Relaxed structures: amorphous Hf67Zr25Al8 oxide

A learned potential made each cell by melting and quenching, and DFT then relaxed it at 0 K.

A cell of the glass, with its volume free (Al4Hf22O66Zr8), relaxed in r2SCAN+rVV10:
100
Lattice="10.4485 0 0 0 10.4485 0 0 0 10.4485" pbc="T T T"
O 3.096 4.719 0.339
O 3.237 1.359 0.385
Hf 1.34 6.326 0.449
Hf 6.949 4.212 0.561
Zr 4.432 6.466 0.667
Zr 8.667 7.059 0.818
O 2.476 8.166 0.768
Hf 5.179 1.475 0.946
O 7.16 8.46 0.936
O 4.928 9.844 0.995
Zr 8.712 1.316 1.075
O 1.551 3.187 1.741
O 6.878 2.438 1.793
O 9.203 3.147 1.803
O 10.295 5.866 1.759
O 0.083 0.83 1.888
O 5.234 4.899 1.924
O 10.025 8.489 1.933
Hf 1.296 9.572 1.945
O 7.721 5.615 2.005
O 2.561 6.135 2.222
O 5.175 7.363 2.279
O 4.305 2.542 2.39
Hf 3.248 4.177 2.581
Hf 6.149 9.214 2.635
O 8.026 10.324 2.559
O 2.406 0.577 2.93
Al 1.115 1.905 2.937
Hf 9.456 4.552 3.132
O 5.609 0.717 3.243
Al 6.524 2.437 3.541
Zr 6.217 5.989 3.54
O 7.609 7.628 3.469
O 1.94 8.461 3.588
Hf 9.109 8.919 3.686
O 7.289 4.13 3.767
O 2.434 2.836 4.022
O 10.345 2.552 4.241
O 0.929 4.949 4.151
Hf 2.112 6.553 4.211
Hf 3.919 1.386 4.261
O 3.888 5.384 4.301
O 0.109 10.29 4.35
O 5.547 8.691 4.504
O 5.237 3.032 4.683
O 7.707 2.007 4.826
O 10.349 7.58 4.838
O 8.981 5.1 5.164
O 8.244 9.861 5.325
O 2.804 0.169 5.558
Zr 9.342 1.134 5.559
Zr 1.403 9.233 5.55
O 6.212 5.506 5.7
Zr 1.295 3.343 5.759
Hf 7.455 3.795 5.905
Al 9.427 6.567 5.986
O 2.643 7.609 5.962
O 5.246 0.625 6.091
Zr 6.445 9.437 6.108
Hf 4.402 4.362 6.161
O 3.27 2.614 6.296
O 2.411 5.017 6.564
O 0.547 1.619 6.684
O 8.109 7.53 6.734
O 0.073 9.593 7.137
O 5.871 3.203 7.247
O 0.171 4.188 7.23
Hf 3.648 0.879 7.318
O 8.44 2.331 7.283
O 0.05 6.764 7.395
O 5.602 8.148 7.45
O 7.999 4.89 7.638
O 4.661 5.766 7.665
Hf 3.632 7.518 7.729
Al 1.252 5.534 7.888
Hf 6.645 6.325 7.909
O 2.82 9.509 8.025
O 7.195 10.26 7.961
Hf 9.422 8.323 8.347
Hf 6.734 1.802 8.534
O 2.322 1.757 8.598
Hf 0.507 0.605 8.661
O 4.893 0.412 8.931
Hf 9.409 3.893 8.854
O 2.306 6.644 8.919
O 7.685 7.655 9.201
O 0.838 4.731 9.543
O 9.372 10.097 9.455
Hf 6.389 9.266 9.644
O 4.567 8.077 9.668
O 0.069 2.267 9.753
O 8.016 2.756 9.833
O 5.556 2.901 10.002
O 5.99 5.757 9.958
O 10.277 7.405 9.967
Hf 3.3 9.806 10.079
O 8.58 5.216 10.152
Hf 2.035 2.965 10.258
O 1.356 10.16 10.296
O 6.965 0.607 10.438

A cell of the glass, with its volume free (Al4Hf22O66Zr8), relaxed in r2SCAN+rVV10:
100
Lattice="10.6184 0 0 0 10.6184 0 0 0 10.6184" pbc="T T T"
O 1.347 2.076 0.023
Zr 7.455 8.649 0.149
Hf 0.551 0.279 0.154
Hf 4.184 3.339 0.215
O 3.419 6.861 0.214
O 6.88 0.067 0.275
O 2.2 4.253 0.385
O 8.743 3.92 0.865
O 8.274 6.459 1.011
Hf 7.744 2.096 1.118
O 5.851 2.533 1.086
O 0.166 5.73 1.067
O 3.609 9.557 1.102
Hf 0.258 3.417 1.179
Hf 5.301 6.45 1.332
O 9.836 1.516 1.397
Hf 10.183 7.697 1.459
Zr 4.944 0.575 1.568
O 3.531 1.982 1.733
O 6.212 8.333 1.721
Zr 2.303 5.904 1.788
O 8.761 9.133 1.778
O 4.087 4.617 1.989
O 1.036 10.202 1.959
O 1.368 7.649 2.395
O 6.766 0.645 2.63
Hf 8.515 5.178 2.595
O 6.462 5.363 2.625
O 3.864 7.164 2.727
Zr 2.805 9.021 2.94
O 7.653 2.997 3.043
O 1.379 2.371 3.073
O 10.098 3.972 3.133
Hf 3.325 3.214 3.344
O 9.537 6.856 3.274
Zr 7.32 9.297 3.337
Zr 0.153 0.755 3.43
O 1.967 4.828 3.47
O 4.284 10.487 3.518
O 8.884 0.554 3.949
O 5.056 2.585 4.112
Al 7.414 1.535 4.184
Hf 6.362 4.146 4.33
O 6.16 7.913 4.294
O 1.41 10.009 4.3
Zr 0.641 3.711 4.768
O 8 5.384 4.772
O 8.578 8.762 4.848
O 6.688 0.054 5.058
O 4.889 5.159 5.187
O 3.488 8.657 5.201
Hf 9.308 6.881 5.289
O 0.154 1.804 5.391
O 2.695 3.306 5.428
O 7.262 2.754 5.575
Hf 4.883 7.162 5.571
O 0.625 7.594 5.649
Hf 4.691 10.449 5.568
O 10.579 5.252 5.866
Hf 1.613 9.286 6.108
O 3.159 6.243 6.547
Hf 7.837 9.605 6.547
O 2.918 0.185 6.578
O 5.751 8.97 6.611
O 10.429 9.955 6.836
Zr 3.711 4.288 6.876
Hf 1.234 6.248 7.147
O 8.824 7.886 7.166
Hf 10.214 1.374 7.328
O 8.032 0.867 7.373
O 5.164 1.02 7.359
O 9.469 3.186 7.385
O 5.584 6.688 7.521
Hf 7.553 3.157 7.576
O 5.641 4.098 7.68
O 1.878 4.531 7.879
O 1.714 8.232 8.004
O 1.339 1.906 8.09
Al 5.692 8.246 8.35
Hf 3.267 1.031 8.417
Hf 10.308 8.596 8.583
O 7.795 5.031 8.7
O 10.582 6.447 8.66
O 7.125 9.338 8.658
Al 6.081 5.527 8.829
O 3.439 3.055 8.881
O 4.36 9.246 8.874
Hf 6.393 0.649 8.99
Al 1.546 3.376 9.239
O 9.884 10.554 9.258
O 7.409 2.284 9.474
O 2.161 10.497 9.574
O 10.532 3.921 9.781
Hf 9.296 5.508 9.948
O 6.139 7.252 9.899
O 4.637 1.147 10.016
O 9.141 7.82 10.036
Hf 2.853 8.608 10.012
O 5.325 4.943 10.343
O 0.784 8.624 10.503
